Relaxed structures: P6/mmm TaB2(0001) on R-3 La4Ti3O12(0001)

3 cells of TaB2(0001) on 1 of La4Ti3O12(0001), with [01-10] along [1-210]; the film is strained by +4.0% and +4.0% in the plane and −2.2% along its normal. The learned potential PET-MAD placed the film on the substrate, for up to three pairs of terminations. DFT then relaxed up to 6 Å on each side of the interface, with the rest of the substrate held and the rest of the film rigid, and the same atoms of each slab alone.

The interface (24 B, 12 La, 36 O, 12 Ta and 9 Ti atoms), relaxed in r2SCAN+rVV10:
93
Lattice="5.5496 0 0 -2.7748 4.8061 0 0 0 50.4" pbc="T T F"
O 3.93 0.423 6.591
O 1.173 1.196 6.592
La 0 3.211 6.561
O 3.224 3.193 6.591
Ti 2.774 1.603 7.371
La 5.548 0.001 8.499
O -1.185 2.112 8.711
O 1.534 2.727 8.705
O -0.358 4.768 8.702
Ti 0 3.204 9.843
O 0.339 1.615 10.896
O -1.54 3.713 10.899
O 1.22 4.294 10.889
La 2.775 1.602 10.995
Ti 0 0 12.179
O 1.602 0.502 12.995
O 4.314 1.136 12.995
O 2.409 3.168 12.995
La 0 3.204 13.297
La 2.775 1.602 14.995
O 0.366 1.638 15.297
O -1.539 3.67 15.297
O 1.173 4.304 15.297
Ti 0 0 16.113
La 0 3.204 17.296
O 1.549 0.525 17.413
O 4.321 1.079 17.413
O 2.454 3.202 17.413
Ti 2.775 1.602 18.493
O 3.095 0.002 19.572
O 1.229 2.125 19.572
O 4.001 2.679 19.572
La 0 0 19.689
Ti 0 3.204 20.873
O -0.366 1.566 21.688
O 1.602 3.706 21.688
O -1.235 4.34 21.688
La 2.775 1.602 21.991
La 0 0 23.689
O 3.141 0.036 23.991
O 1.236 2.068 23.991
O 3.948 2.702 23.991
Ti 0 3.204 24.807
La 2.776 1.603 26
O -0.318 1.615 26.123
O 1.541 3.726 26.118
O -1.218 4.276 26.126
Ti 0.002 0 27.128
O 3.957 0.508 28.278
O 1.239 1.129 28.282
O 3.13 3.17 28.279
La 0.002 3.205 28.404
Ti 2.777 1.604 29.634
La 0.005 0.003 30.198
O 2.332 0.023 30.561
O 4.375 2.004 30.555
O 1.638 2.782 30.563
Ta -0.952 1.663 32.726
Ta 1.82 3.151 32.727
Ta -0.851 4.8 32.724
B 0.006 0.002 34.176
B 0.918 1.583 34.187
B 2.782 1.603 34.204
B -1.856 3.22 34.194
B 0.006 3.206 34.211
B 0.949 4.804 34.194
Ta -0.921 1.6 35.846
Ta 1.856 3.205 35.849
Ta -0.921 4.804 35.844
B 0.93 1.6 37.442
B 2.779 1.6 37.442
B -1.845 3.202 37.442
B 0.005 3.202 37.442
B -2.77 4.804 37.442
B 0.93 4.804 37.442
Ta -0.92 1.6 39.062
Ta 1.854 3.202 39.062
Ta -0.92 4.804 39.062
B 0.93 1.6 40.661
B 2.779 1.599 40.66
B -1.845 3.202 40.661
B 0.004 3.201 40.66
B -2.771 4.803 40.66
B 0.93 4.804 40.661
Ta -0.922 1.596 42.258
Ta 1.853 3.198 42.258
Ta -0.921 4.8 42.258
B 0.929 1.599 43.835
B 2.778 1.597 43.832
B -1.846 3.201 43.835
B 0.003 3.199 43.832
B -2.771 4.801 43.832
B 0.929 4.803 43.835

The slab of R-3 La4Ti3O12(0001) alone (12 La, 36 O and 9 Ti atoms), relaxed in r2SCAN+rVV10:
57
Lattice="5.5496 0 0 -2.7748 4.8061 0 0 0 38.4" pbc="T T F"
O 3.93 0.423 7.297
O 1.173 1.196 7.298
La 0 3.211 7.267
O 3.224 3.193 7.298
Ti 2.774 1.603 8.077
La 5.548 0.001 9.205
O -1.185 2.112 9.417
O 1.534 2.727 9.411
O -0.358 4.768 9.408
Ti 0 3.204 10.549
O 0.339 1.615 11.602
O -1.54 3.713 11.606
O 1.22 4.294 11.595
La 2.775 1.602 11.702
Ti 0 0 12.885
O 1.602 0.502 13.701
O 4.314 1.136 13.701
O 2.409 3.168 13.701
La 0 3.204 14.003
La 2.775 1.602 15.701
O 0.366 1.638 16.003
O -1.539 3.67 16.003
O 1.173 4.304 16.003
Ti 0 0 16.819
La 0 3.204 18.002
O 1.549 0.525 18.119
O 4.321 1.079 18.119
O 2.454 3.202 18.119
Ti 2.775 1.602 19.199
O 3.095 0.002 20.278
O 1.229 2.125 20.278
O 4.001 2.679 20.278
La 0 0 20.395
Ti 0 3.204 21.579
O -0.366 1.566 22.395
O 1.602 3.706 22.395
O -1.235 4.34 22.395
La 2.775 1.602 22.697
La 0 0 24.395
O 3.141 0.036 24.697
O 1.236 2.068 24.697
O 3.948 2.702 24.697
Ti 0 3.204 25.513
La 2.775 1.601 26.704
O -0.325 1.594 26.803
O 1.557 3.725 26.804
O -1.228 4.289 26.806
Ti 0 0 27.854
O 4.015 0.488 28.982
O 1.191 1.085 28.982
O 3.119 3.232 28.984
La 0 3.204 29.174
Ti 2.775 1.602 30.32
O 2.322 0.015 31.108
O 4.375 2.002 31.109
O 1.628 2.786 31.11
La -2.775 4.805 31.142

The strained slab of P6/mmm TaB2(0001) alone (24 B and 12 Ta atoms), relaxed in r2SCAN+rVV10:
36
Lattice="5.5496 0 0 -2.7748 4.8061 0 0 0 25.6" pbc="T T F"
Ta 1.855 0.004 7.293
Ta -0.92 1.606 7.294
Ta 1.855 3.208 7.294
B 0.005 0.004 8.732
B 3.704 0.005 8.732
B 0.93 1.607 8.732
B 2.779 1.606 8.732
B -1.845 3.209 8.732
B 0.005 3.209 8.732
Ta 1.855 0.005 10.376
Ta -0.92 1.607 10.376
Ta 1.854 3.209 10.376
B 0.005 0.004 11.982
B 3.704 0.004 11.982
B 0.93 1.607 11.982
B 2.779 1.607 11.982
B -1.845 3.209 11.982
B 0.005 3.209 11.982
Ta 1.855 0.004 13.602
Ta -0.92 1.607 13.602
Ta 1.855 3.209 13.602
B 0.004 0.004 15.201
B 3.704 0.004 15.201
B 0.93 1.606 15.201
B 2.779 1.606 15.201
B -1.845 3.208 15.201
B 0.004 3.208 15.201
Ta 1.853 0 16.798
Ta -0.921 1.602 16.798
Ta 1.853 3.204 16.798
B 0.004 0.001 18.372
B 3.704 0.003 18.376
B 0.929 1.605 18.376
B 2.778 1.603 18.372
B -1.846 3.207 18.376
B 0.003 3.205 18.372

The interface (24 B, 12 La, 36 O, 12 Ta and 9 Ti atoms), relaxed in r2SCAN+rVV10:
93
Lattice="5.5496 0 0 -2.7748 4.8061 0 0 0 51.2" pbc="T T F"
O 3.93 0.423 6.685
O 1.173 1.196 6.687
La 0 3.211 6.656
O 3.224 3.193 6.686
Ti 2.774 1.603 7.466
La 5.548 0.001 8.594
O -1.185 2.112 8.805
O 1.534 2.727 8.799
O -0.358 4.768 8.796
Ti 0 3.204 9.937
O 0.339 1.615 10.991
O -1.54 3.713 10.994
O 1.22 4.294 10.983
La 2.775 1.602 11.09
Ti 0 0 12.273
O 1.602 0.502 13.089
O 4.314 1.136 13.089
O 2.409 3.168 13.089
La 0 3.204 13.391
La 2.775 1.602 15.089
O 0.366 1.638 15.392
O -1.539 3.67 15.392
O 1.173 4.304 15.392
Ti 0 0 16.207
La 0 3.204 17.391
O 1.549 0.525 17.508
O 4.321 1.079 17.508
O 2.454 3.202 17.508
Ti 2.775 1.602 18.587
O 3.095 0.002 19.667
O 1.229 2.125 19.667
O 4.001 2.679 19.667
La 0 0 19.784
Ti 0 3.204 20.967
O -0.366 1.566 21.783
O 1.602 3.706 21.783
O -1.235 4.34 21.783
La 2.775 1.602 22.085
La 0 0 23.783
O 3.141 0.036 24.085
O 1.236 2.068 24.085
O 3.948 2.702 24.085
Ti 0 3.204 24.901
La 2.775 1.602 26.088
O -0.325 1.597 26.199
O 1.554 3.727 26.199
O -1.23 4.29 26.197
Ti 0 0 27.255
O 4.015 0.495 28.377
O 1.198 1.082 28.376
O 3.115 3.227 28.374
La 0 3.205 28.558
Ti 2.774 1.603 29.692
O 2.348 0.013 30.499
O 4.364 2.028 30.498
O 1.611 2.768 30.494
La 0 0.002 30.613
B 1.81 0.014 33.339
B -0.902 1.578 33.339
B 1.873 3.251 33.337
B 3.746 0.011 33.362
B 0.905 1.575 33.36
B -1.871 3.254 33.362
Ta 2.777 1.613 34.933
Ta 0.001 3.216 34.928
Ta 0.002 0.012 35.045
B 1.861 0.017 36.537
B 3.693 0.007 36.54
B -0.924 1.625 36.538
B 0.929 1.618 36.539
B -1.848 3.206 36.54
B 1.849 3.211 36.536
Ta 0.002 0.013 38.144
Ta 2.777 1.615 38.144
Ta 0.002 3.217 38.144
B 1.852 0.013 39.763
B 3.702 0.013 39.763
B -0.923 1.615 39.763
B 0.927 1.615 39.763
B -1.848 3.217 39.763
B 1.852 3.217 39.763
Ta 0.002 0.01 41.357
Ta 2.777 1.612 41.357
Ta 0.002 3.214 41.357
B 1.851 0.011 43.025
B 3.699 0.011 43.026
B -0.924 1.613 43.025
B 0.924 1.613 43.026
B -1.851 3.215 43.026
B 1.851 3.215 43.025
Ta 0 0.01 44.52
Ta 2.775 1.612 44.52
Ta 0 3.214 44.52

The strained slab of P6/mmm TaB2(0001) alone (24 B and 12 Ta atoms), relaxed in r2SCAN+rVV10:
36
Lattice="5.5496 0 0 -2.7748 4.8061 0 0 0 25.6" pbc="T T F"
B 1.853 0.017 7.209
B 3.702 0.014 7.208
B -0.921 1.618 7.209
B 0.928 1.617 7.209
B -1.847 3.218 7.209
B 1.854 3.221 7.209
Ta 0.003 0.015 8.829
Ta 2.778 1.617 8.829
Ta 0.003 3.219 8.829
B 1.855 0.019 10.393
B 3.701 0.012 10.393
B -0.92 1.621 10.393
B 0.926 1.614 10.393
B -1.849 3.216 10.393
B 1.855 3.223 10.393
Ta 0.003 0.015 11.999
Ta 2.778 1.617 11.999
Ta 0.003 3.219 11.999
B 1.853 0.015 13.618
B 3.703 0.015 13.618
B -0.922 1.617 13.618
B 0.928 1.617 13.618
B -1.847 3.219 13.618
B 1.853 3.219 13.618
Ta 0.003 0.013 15.212
Ta 2.777 1.615 15.212
Ta 0.003 3.217 15.212
B 1.852 0.013 16.88
B 3.7 0.014 16.881
B -0.923 1.615 16.88
B 0.925 1.616 16.881
B -1.85 3.218 16.881
B 1.852 3.217 16.88
Ta 0.001 0.013 18.376
Ta 2.776 1.615 18.376
Ta 0.001 3.217 18.376
